Relaxed structures: Ia-3 Gd2O3(110) on F-43m ZnS(110)

1 cell of Gd2O3(110) on 4 of ZnS(110), with [1-1-1] along [1-1-1]; the film is strained by +0.2% and +0.2% in the plane and −0.1% along its normal. The learned potential PET-MAD placed the film on the substrate, for up to three pairs of terminations. DFT then relaxed up to 6 Å on each side of the interface, with the rest of the substrate held and the rest of the film rigid, and the same atoms of each slab alone.

The interface (40 Gd, 60 O, 40 S and 40 Zn atoms), relaxed in r2SCAN+rVV10:
180
Lattice="7.595 5.3705 0 -7.595 5.3705 0 0 0 50.4" pbc="T T F"
S -3.799 4.121 7.134
S -0.002 4.121 7.134
S 3.796 4.121 7.134
S -0.002 9.491 7.134
Zn -1.902 3.067 7.699
Zn 1.896 3.067 7.699
Zn -1.902 8.438 7.699
Zn 1.896 8.438 7.699
Zn -3.796 5.366 9.074
Zn 0.002 5.366 9.074
Zn 3.799 5.366 9.074
Zn 0.002 10.737 9.074
S -1.898 1.343 9.175
S 1.9 1.343 9.175
S -1.898 6.714 9.175
S 1.9 6.714 9.175
S -3.796 4.047 11.032
S 0.001 4.047 11.032
S 3.799 4.047 11.032
S 0.001 9.418 11.032
Zn -1.898 2.696 11.082
Zn 1.9 2.696 11.082
Zn -1.898 8.066 11.082
Zn 1.9 8.066 11.082
Zn 0 0 12.952
S -1.899 1.343 12.952
S 1.899 1.343 12.952
Zn -3.798 5.37 12.952
Zn 0 5.37 12.952
Zn 3.798 5.371 12.952
S -1.899 6.713 12.952
S 1.899 6.713 12.952
Zn -1.899 2.685 14.851
Zn 1.899 2.685 14.851
S -3.798 4.028 14.851
S 0 4.028 14.851
S 3.798 4.028 14.851
Zn -1.899 8.056 14.851
Zn 1.899 8.056 14.851
S 0 9.398 14.851
Zn 0 0 16.75
S -1.899 1.343 16.75
S 1.899 1.343 16.75
Zn -3.798 5.37 16.75
Zn 0 5.37 16.75
Zn 3.798 5.371 16.75
S -1.899 6.713 16.75
S 1.899 6.713 16.75
Zn -1.899 2.685 18.649
Zn 1.899 2.685 18.649
S -3.798 4.028 18.649
S 0 4.028 18.649
S 3.798 4.028 18.649
Zn -1.899 8.056 18.649
Zn 1.899 8.056 18.649
S 0 9.398 18.649
S -5.698 6.678 20.514
S -1.896 6.696 20.525
S 1.9 6.699 20.517
S 5.692 6.691 20.506
Zn -3.788 5.343 20.589
Zn -0.005 5.354 20.561
Zn 3.796 5.357 20.553
Zn -0.005 10.717 20.575
Zn 1.919 8.096 22.348
Zn -1.915 2.6 22.417
Zn 1.877 2.678 22.367
S 3.782 3.992 22.425
Zn -1.883 8.068 22.38
S -0.036 4.004 22.463
S 0.019 9.406 22.499
S -3.765 4.047 22.557
S 1.913 6.705 24.196
S 1.889 1.401 24.282
Zn 0.011 5.447 24.297
S 5.673 6.585 24.252
S -1.87 6.79 24.312
Zn 3.741 5.31 24.363
Zn -3.797 5.553 24.428
Zn 0.047 0.052 24.47
O 3.629 4.223 26.022
O 0.056 4.648 26.057
O -3.86 4.734 26.218
Gd 2.176 8.49 26.202
O 0.142 9.684 26.156
Gd -1.898 3.324 26.261
Gd -1.915 8.761 26.313
Gd 1.604 3.037 26.535
O -0.319 2.003 26.825
O 4.014 7.411 26.758
O -1.856 7.146 27.782
Gd 3.548 5.708 27.938
O 1.565 7.308 27.933
Gd 0.006 0.358 28.133
Gd -0.046 5.703 28.114
O -5.528 6.748 28.067
O 5.54 4.611 28.213
Gd -3.565 5.718 28.349
O -1.777 4.249 28.374
O 1.767 4.31 28.441
Gd -1.678 8.374 29.819
O -0.258 1.819 29.904
O 3.823 6.739 29.91
Gd 1.857 2.649 30.045
O 0.276 9.662 29.994
O -4.16 4.307 30.071
Gd 1.85 8.045 30.071
Gd -2.183 2.998 30.24
O -0.147 6.739 30.187
O -3.591 7.192 30.19
O 1.943 4.289 31.61
Gd -0.296 0.309 31.694
O 5.494 4.168 31.702
O -1.789 4.613 31.837
Gd -3.842 5.679 31.929
Gd 3.752 5.677 31.929
O 1.696 1.371 32.024
O -2.037 1.696 32.248
Gd 0.206 5.675 32.164
O 2.009 7.187 32.156
Gd 2.107 2.997 33.586
O -4.078 4.154 33.655
O 0.026 9.974 33.669
Gd -1.938 3.335 33.82
O -3.524 7.06 33.753
Gd -1.94 8.699 33.823
O -0.355 7.063 33.893
O 0.201 4.164 33.987
O 3.686 4.619 33.977
Gd 1.604 8.357 34.059
O -1.845 1.702 35.396
O 1.69 1.819 35.484
Gd -4.094 5.669 35.477
O 2.006 6.737 35.627
Gd -0.044 0.307 35.715
Gd -0.046 5.675 35.715
O -2.1 4.615 35.805
O 5.816 4.166 35.947
O -5.839 4.282 36.032
Gd 4.006 5.687 35.952
Gd -1.694 2.995 37.371
O -0.294 7.188 37.442
O 0.263 4.291 37.538
O -3.777 6.738 37.453
Gd 1.848 2.657 37.607
Gd 1.847 8.018 37.609
O 3.435 4.298 37.678
O -0.117 1.38 37.761
O 3.987 7.202 37.774
Gd -2.199 8.36 37.843
O -5.676 4.283 39.125
O -2.119 4.186 39.207
Gd -0.312 5.688 39.218
O 5.811 4.623 39.38
Gd -3.844 5.678 39.431
Gd 3.752 5.673 39.44
O 1.688 6.72 39.52
Gd 0.222 0.285 39.653
O 2.018 1.791 39.703
O -2.052 7.092 39.779
O 0.031 4.538 41.122
Gd 2.098 8.307 41.093
O 3.498 4.152 41.174
O 4.05 7.072 41.193
Gd -1.954 3.291 41.323
O -0.337 1.67 41.423
O -3.913 4.583 41.418
Gd -1.964 8.736 41.412
O 0.194 9.533 41.49
Gd 1.646 2.921 41.699
O -1.901 7.02 42.79
O 1.646 7.075 42.82
Gd 3.408 5.612 42.856
Gd -0.043 0.268 43.002
Gd -0.019 5.601 43.02
O -5.576 6.506 43.107
O 5.509 4.961 43.16
Gd -3.48 5.683 43.193
O -1.854 4.228 43.327
O 1.725 4.333 43.392

The strained slab of Ia-3 Gd2O3(110) alone (40 Gd and 60 O atoms), relaxed in r2SCAN+rVV10:
100
Lattice="7.595 5.3705 0 -7.595 5.3705 0 0 0 30.24" pbc="T T F"
O -0.049 4.652 6.428
O 3.559 3.935 6.474
O 4.007 7.163 6.537
Gd 2.182 8.438 6.469
Gd -1.927 3.369 6.682
Gd -1.951 8.734 6.702
O 0.165 9.405 6.683
O -3.976 4.581 6.787
O -0.388 1.854 6.858
Gd 1.524 3.098 6.87
Gd 3.531 5.675 8.086
O -1.887 7.089 8.078
O 1.706 7.221 8.21
Gd 0.02 0.308 8.337
Gd -0.055 5.71 8.398
O -5.578 6.777 8.364
O 5.527 4.595 8.487
O -1.781 4.21 8.715
O 1.722 4.303 8.731
Gd -3.626 5.708 8.689
O 3.847 6.708 10.143
Gd -1.68 8.375 10.124
O -0.274 1.803 10.168
Gd 1.836 2.642 10.339
Gd 1.864 8.022 10.343
O 0.279 9.651 10.268
O -4.166 4.289 10.404
O -0.144 6.758 10.483
O -3.606 7.21 10.509
Gd -2.184 2.966 10.566
O 1.948 4.284 11.898
Gd -0.291 0.305 11.983
O 5.5 4.164 11.99
O -1.783 4.608 12.125
Gd -3.836 5.675 12.218
Gd 3.757 5.673 12.217
O 1.701 1.367 12.313
O 2.015 7.182 12.444
O -2.031 1.691 12.536
Gd 0.211 5.67 12.452
Gd 2.113 2.992 13.875
O -4.072 4.149 13.944
O -3.518 7.056 14.041
O 0.032 9.969 13.958
Gd -1.932 3.331 14.109
Gd -1.934 8.694 14.112
O -0.349 7.059 14.182
O 0.207 4.16 14.276
O 3.692 4.615 14.266
Gd 1.61 8.353 14.348
O -1.84 1.698 15.685
O 1.696 1.815 15.773
Gd -4.088 5.664 15.765
O 2.012 6.733 15.916
Gd -0.038 0.303 16.003
Gd -0.04 5.67 16.004
O -2.094 4.611 16.093
O 5.822 4.162 16.235
Gd 4.012 5.682 16.241
O -5.833 4.277 16.321
Gd -1.688 2.99 17.66
O -3.772 6.734 17.741
O -0.288 7.183 17.731
O 0.269 4.287 17.827
Gd 1.854 2.652 17.896
Gd 1.853 8.014 17.897
O -0.111 1.376 18.05
O 3.44 4.294 17.966
O 3.993 7.197 18.063
Gd -2.194 8.355 18.132
O -5.67 4.279 19.413
O -2.114 4.182 19.496
Gd -0.306 5.683 19.507
O 5.816 4.619 19.668
Gd -3.838 5.674 19.72
Gd 3.758 5.669 19.729
O 1.694 6.716 19.808
Gd 0.228 0.281 19.942
O 2.024 1.786 19.992
O -2.047 7.088 20.067
O 0.037 4.534 21.411
Gd 2.103 8.302 21.382
O 3.504 4.148 21.462
O 4.056 7.067 21.481
Gd -1.949 3.287 21.612
O -0.332 1.666 21.711
O -3.908 4.579 21.707
Gd -1.958 8.731 21.701
O 0.2 9.529 21.779
Gd 1.652 2.916 21.988
Gd 3.414 5.608 23.145
O -1.895 7.016 23.079
O 1.652 7.071 23.109
Gd -0.037 0.264 23.291
Gd -0.014 5.597 23.309
O 5.515 4.957 23.449
O -5.57 6.502 23.395
Gd -3.475 5.678 23.481
O -1.848 4.224 23.615
O 1.73 4.329 23.68

The interface (40 Gd, 60 O, 40 S and 40 Zn atoms), relaxed in r2SCAN+rVV10:
180
Lattice="7.595 5.3705 0 -7.595 5.3705 0 0 0 50.4" pbc="T T F"
S -3.799 4.121 7.111
S -0.002 4.121 7.111
S 3.796 4.121 7.111
S -0.002 9.491 7.111
Zn -1.902 3.067 7.676
Zn 1.896 3.067 7.676
Zn -1.902 8.438 7.676
Zn 1.896 8.438 7.676
Zn -3.796 5.366 9.051
Zn 0.002 5.366 9.051
Zn 3.799 5.366 9.051
Zn 0.002 10.737 9.051
S -1.898 1.343 9.152
S 1.9 1.343 9.152
S -1.898 6.714 9.152
S 1.9 6.714 9.152
S -3.796 4.047 11.009
S 0.001 4.047 11.009
S 3.799 4.047 11.009
S 0.001 9.418 11.009
Zn -1.898 2.696 11.059
Zn 1.9 2.696 11.059
Zn -1.898 8.066 11.059
Zn 1.9 8.066 11.059
Zn 0 0 12.929
S -1.899 1.343 12.929
S 1.899 1.343 12.929
Zn -3.798 5.37 12.929
Zn 0 5.37 12.929
Zn 3.798 5.371 12.929
S -1.899 6.713 12.929
S 1.899 6.713 12.929
Zn -1.899 2.685 14.828
Zn 1.899 2.685 14.828
S -3.798 4.028 14.828
S 0 4.028 14.828
S 3.798 4.028 14.828
Zn -1.899 8.056 14.828
Zn 1.899 8.056 14.828
S 0 9.398 14.828
Zn 0 0 16.727
S -1.899 1.343 16.727
S 1.899 1.343 16.727
Zn -3.798 5.37 16.727
Zn 0 5.37 16.727
Zn 3.798 5.371 16.727
S -1.899 6.713 16.727
S 1.899 6.713 16.727
Zn -1.899 2.685 18.625
Zn 1.899 2.685 18.625
S -3.798 4.028 18.625
S 0 4.028 18.625
S 3.798 4.028 18.625
Zn -1.899 8.056 18.625
Zn 1.899 8.056 18.625
S 0 9.398 18.625
S 1.898 1.347 20.529
Zn -3.804 5.373 20.502
Zn 0.006 5.354 20.549
S -1.894 6.704 20.511
S 1.905 6.692 20.487
S 5.685 6.699 20.501
Zn -0.002 10.737 20.543
Zn 3.801 5.329 20.567
Zn -1.875 2.7 22.362
Zn 1.887 2.72 22.416
S -3.839 4.001 22.415
Zn -1.854 8.038 22.413
Zn 1.83 8.008 22.38
S -0.001 4.035 22.458
S 3.83 4.011 22.486
S -0.001 9.436 22.487
Zn -3.816 5.775 23.83
S 1.852 6.65 24.217
S -1.915 1.476 24.287
S -1.827 6.643 24.294
Zn -0.078 0.13 24.372
S 1.867 1.417 24.372
Zn 3.818 5.481 24.381
Zn 0.058 5.236 24.523
O 3.878 4.55 26.069
O -0.131 10.03 26.112
O 0.093 4.196 26.175
Gd 1.578 8.511 26.305
Gd -1.967 3.194 26.54
Gd -1.935 8.503 26.503
Gd 2.163 3.175 26.674
O 3.602 7.742 26.793
O -3.635 7.245 26.957
O -0.031 7.347 27.037
Gd 3.987 5.906 28.008
O -2.148 4.715 28.149
O -1.584 1.838 28.179
O -5.681 4.296 28.184
Gd -0.02 0.158 28.289
Gd -0.024 5.534 28.279
O 1.51 1.82 28.406
O 5.591 4.297 28.45
O 2.095 4.682 28.406
Gd -4.087 5.892 28.583
O 0.051 7.136 29.923
Gd -2.182 3.186 29.986
O 3.614 7.016 29.969
Gd 1.865 3.187 30.211
O -3.684 7.5 30.159
Gd 1.863 8.533 30.2
O -0.183 4.242 30.285
Gd -1.681 8.543 30.436
O 0.131 10.063 30.423
O -3.896 4.546 30.547
O 1.625 1.666 31.937
O -1.858 2.116 31.947
Gd 0.225 5.859 31.866
O 2.182 4.563 32.033
Gd -3.829 6.206 32.104
Gd 3.768 6.197 32.102
O 5.354 4.556 32.173
Gd -0.28 0.494 32.338
O -1.689 7.022 32.269
O 1.802 7.473 32.256
O -3.733 4.565 33.676
Gd 1.623 3.174 33.761
O -0.182 4.686 33.768
O 0.131 9.612 33.903
Gd -1.924 3.177 33.995
Gd -1.923 8.545 33.996
O -3.98 7.482 34.091
O 3.928 7.038 34.222
Gd 2.125 8.55 34.231
O -0.118 1.788 34.315
O 1.945 4.251 35.736
O 5.436 4.7 35.722
Gd -3.569 5.857 35.653
O -1.605 7.164 35.819
Gd -0.019 0.148 35.887
Gd -0.02 5.526 35.89
O -1.99 4.235 36.044
O 1.565 7.161 35.96
O -5.475 4.689 36.054
Gd 3.523 5.867 36.126
O 0.074 1.781 37.463
Gd -2.175 8.556 37.544
O -3.985 7.035 37.551
O 3.925 7.487 37.694
Gd 1.876 3.176 37.781
Gd 1.873 8.55 37.782
O -0.181 9.609 37.871
Gd -1.67 3.167 38.019
O 0.14 4.688 38.013
O 3.675 4.572 38.099
Gd 0.227 0.513 39.389
O 1.622 7.014 39.446
O -5.385 4.569 39.55
O -1.826 7.452 39.458
Gd -3.824 6.194 39.606
Gd 3.792 6.219 39.617
O -2.248 4.576 39.691
O -1.683 1.674 39.78
O 1.798 2.133 39.807
Gd -0.297 5.854 39.821
O 3.921 4.553 41.179
Gd 1.647 8.501 41.247
O -0.185 9.984 41.176
O 0.103 4.223 41.415
Gd -1.908 8.518 41.527
Gd -1.979 3.159 41.585
O 3.609 7.463 41.552
O -3.655 7.033 41.701
Gd 2.112 3.183 41.823
O -0.096 7.121 41.846
O -1.59 1.623 43.034
Gd 4.119 5.746 43.019
O -5.628 4.269 43.095
Gd -0.047 0.13 43.172
O -2.142 4.832 43.205
Gd -0.016 5.456 43.169
O 1.633 1.668 43.317
O 5.694 4.23 43.444
O 2.072 4.949 43.395
Gd -4.172 5.755 43.362

The strained slab of Ia-3 Gd2O3(110) alone (40 Gd and 60 O atoms), relaxed in r2SCAN+rVV10:
100
Lattice="7.595 5.3705 0 -7.595 5.3705 0 0 0 30.24" pbc="T T F"
O 3.884 4.517 6.419
O -0.134 10.043 6.488
Gd 1.528 8.575 6.601
O 0.117 3.932 6.664
O 3.598 7.691 6.735
Gd -1.931 3.218 6.825
Gd -1.953 8.611 6.795
Gd 2.197 3.217 6.973
O -3.612 7.101 7.004
O -0.037 7.233 7.08
Gd 3.964 5.924 8.159
O -1.643 1.821 8.436
O -5.665 4.245 8.439
O -2.159 4.672 8.38
Gd -0.027 0.184 8.544
Gd -0.008 5.492 8.468
O 1.571 1.783 8.678
O 5.575 4.288 8.723
O 2.119 4.674 8.685
Gd -4.073 5.901 8.792
O 0.058 7.131 10.13
Gd -2.19 3.175 10.243
O 3.6 7.025 10.203
O -3.666 7.485 10.378
Gd 1.871 3.179 10.462
O -0.182 4.231 10.522
Gd 1.865 8.529 10.47
Gd -1.672 8.534 10.687
O 0.133 10.054 10.679
O -3.893 4.554 10.777
Gd 0.226 5.849 12.105
O 1.626 1.656 12.176
O -1.857 2.106 12.187
O 2.183 4.553 12.272
Gd -3.828 6.197 12.343
Gd 3.768 6.188 12.341
O 5.355 4.546 12.412
O -1.688 7.013 12.508
O 1.803 7.464 12.495
Gd -0.279 0.485 12.577
O -3.732 4.555 13.916
Gd 1.624 3.165 14
O -0.181 4.676 14.007
O 0.131 9.602 14.142
Gd -1.923 3.167 14.235
Gd -1.922 8.536 14.235
O -3.979 7.473 14.33
O 3.929 7.028 14.461
Gd 2.126 8.54 14.47
O -0.117 1.778 14.554
Gd -3.568 5.848 15.892
O 1.946 4.241 15.975
O 5.437 4.691 15.961
Gd -0.018 0.139 16.126
Gd -0.02 5.516 16.129
O -1.604 7.154 16.058
O 1.565 7.151 16.199
O -1.989 4.225 16.283
O -5.474 4.68 16.293
Gd 3.524 5.857 16.365
O 0.074 1.771 17.702
O -3.985 7.025 17.79
Gd -2.174 8.546 17.783
O 3.926 7.478 17.933
Gd 1.877 3.167 18.02
Gd 1.874 8.54 18.021
O -0.18 9.6 18.111
Gd -1.669 3.157 18.258
O 3.676 4.562 18.338
O 0.141 4.678 18.252
Gd 0.228 0.503 19.628
O 1.623 7.004 19.686
O -1.825 7.442 19.697
O -5.384 4.56 19.789
Gd -3.823 6.185 19.846
O -2.247 4.566 19.93
Gd 3.793 6.209 19.857
O -1.683 1.664 20.019
O 1.799 2.124 20.046
Gd -0.296 5.845 20.061
O 3.922 4.544 21.418
O -0.184 9.974 21.415
Gd 1.648 8.491 21.486
O 0.104 4.213 21.654
Gd -1.978 3.15 21.824
O 3.61 7.453 21.791
Gd -1.907 8.509 21.766
O -3.654 7.023 21.941
Gd 2.113 3.174 22.062
O -0.095 7.111 22.086
O -1.589 1.614 23.273
O -5.627 4.26 23.334
Gd 4.12 5.736 23.258
Gd -0.046 0.121 23.411
O -2.141 4.823 23.444
Gd -0.015 5.447 23.408
O 1.633 1.659 23.556
O 2.073 4.94 23.634
Gd -4.171 5.745 23.601
O 5.695 4.22 23.683
